Relaxed structures: β-Al0.75In0.25GaO3/β-Al1.5Ga0.5O3 on β-Al1.25In0.25Ga0.5O3(−201)

Each layer is strained to the substrate's lattice, and an alloy is one ordered cell. In a superlattice, the layers' middles were held while the interfaces relaxed.

Bulk beta-Al0.75In0.25GaO3, strained in its (-201) plane (Al0.75In0.25GaO3), relaxed in r2SCAN:
{"group": "Pm", "cell": {"a": 5.831, "b": 3.005, "c": 12.156, "beta": 103.41}, "sites": [["Al", "1a", 0.339, 0, 0.6657], ["Al", "1b", 0.1628, 0.5, 0.8413], ["Al", "1b", 0.8497, 0.5, 0.1488], ["Ga", "1a", 0.2985, 0, 0.0845], ["Ga", "1a", 0.707, 0, 0.904], ["Ga", "1b", 0.1997, 0.5, 0.4181], ["Ga", "1b", 0.7984, 0.5, 0.61], ["In", "1a", 0.6586, 0, 0.3427], ["O", "1a", 0.0455, 0, 0.1508], ["O", "1a", 0.2366, 0, 0.5077], ["O", "1a", 0.3868, 0, 0.8267], ["O", "1a", 0.6183, 0, 0.1591], ["O", "1a", 0.7638, 0, 0.5212], ["O", "1a", 0.9549, 0, 0.8327], ["O", "1b", 0.1188, 0.5, 0.6808], ["O", "1b", 0.2594, 0.5, 0.9953], ["O", "1b", 0.4103, 0.5, 0.3304], ["O", "1b", 0.5401, 0.5, 0.6711], ["O", "1b", 0.7446, 0.5, 0.9921], ["O", "1b", 0.9071, 0.5, 0.3172]]}

A superlattice of the two layers (27 Al, 18 Ga, 3 In and 72 O atoms), relaxed in r2SCAN:
120
Lattice="14.6511 0 0 0 3.005 0 5.9052 0 27.6491" pbc="T T T"
In 4.982 0 0.031
Al 9.787 0 0.02
Al 2.179 1.502 0.051
O 12.975 0 0.986
O 10.718 1.502 0.96
O 3.087 0 1.087
O 8.347 0 1.232
O 5.733 1.502 1.239
O 0.799 1.502 1.275
Ga 7.447 1.502 1.806
Ga 14.597 0 1.863
Ga 10.986 1.502 2.808
Ga 3.369 0 2.937
O 10.109 0 3.375
O 2.499 1.502 3.523
O 14.827 0 3.717
O 7.322 1.502 3.655
O 12.568 1.502 3.711
O 4.987 0 3.789
In 8.459 0 4.7
Al 13.185 0 4.701
Al 1.103 1.502 4.687
Al 5.635 1.502 4.727
O 14.108 1.502 5.649
O 1.723 0 5.705
O 6.54 0 5.753
O 11.761 0 5.909
O 4.234 1.502 5.945
O 9.176 1.502 5.926
Ga 3.375 0 6.537
Ga 10.884 1.502 6.505
Ga 14.416 1.502 7.49
Ga 6.805 0 7.61
O 13.54 0 8.071
O 5.939 1.502 8.213
O 3.612 0 8.407
O 10.76 1.502 8.356
O 15.991 1.502 8.418
O 8.419 0 8.488
In 11.918 0 9.425
Al 16.622 0 9.39
Al 4.552 1.502 9.422
Al 9.07 1.502 9.419
O 5.183 0 10.391
O 2.885 1.502 10.402
O 9.998 0 10.456
O 15.195 0 10.602
O 7.686 1.502 10.652
O 12.645 1.502 10.661
Ga 6.822 0 11.233
Ga 14.358 1.502 11.259
Ga 10.28 0 12.313
Ga 3.011 1.502 12.285
O 16.748 0 12.874
O 9.395 1.502 12.89
O 7.011 0 13.109
O 4.668 1.502 13.097
O 14.357 1.502 13.13
O 11.934 0 13.166
Al 5.347 0 14.049
Al 15.296 0 14.1
Al 7.994 1.502 14.102
Al 12.617 1.502 14.084
O 8.707 0 15.04
O 15.98 1.502 15.038
O 13.609 0 15.094
O 6.3 1.502 15.05
O 3.902 0 15.24
O 11.143 1.502 15.289
Al 10.323 0 15.783
Ga 17.648 1.502 15.798
Al 13.722 0 16.898
Ga 6.405 1.502 16.915
O 12.909 1.502 17.405
O 5.494 0 17.482
O 10.461 0 17.598
O 15.314 0 17.7
O 8.089 1.502 17.664
O 17.718 1.502 17.676
Al 8.79 0 18.578
Al 11.45 1.502 18.615
Al 16.02 1.502 18.625
Al 4.029 0 18.661
O 12.154 0 19.545
O 17.008 0 19.643
O 4.719 1.502 19.593
O 9.752 1.502 19.572
O 7.322 0 19.772
O 14.563 1.502 19.835
Al 13.747 0 20.325
Ga 6.406 1.502 20.324
Al 17.137 0 21.442
Ga 9.828 1.502 21.443
O 16.322 1.502 21.932
O 8.911 0 21.995
O 13.876 0 22.124
O 18.731 0 22.222
O 6.481 1.502 22.195
O 11.514 1.502 22.174
Al 12.204 0 23.105
Al 14.856 1.502 23.095
Al 7.422 0 23.157
Al 19.435 1.502 23.152
O 13.18 1.502 24.039
O 15.548 0 24.067
O 8.104 1.502 24.081
O 5.75 0 24.158
O 10.744 0 24.305
O 17.963 1.502 24.343
Al 17.151 0 24.843
Ga 9.785 1.502 24.785
Ga 13.443 1.502 25.874
Al 5.857 0 25.959
O 12.57 0 26.423
O 19.707 1.502 26.464
O 17.33 0 26.639
O 9.722 1.502 26.637
O 15.052 1.502 26.715
O 7.411 0 26.765
Al 18.269 1.502 27.634
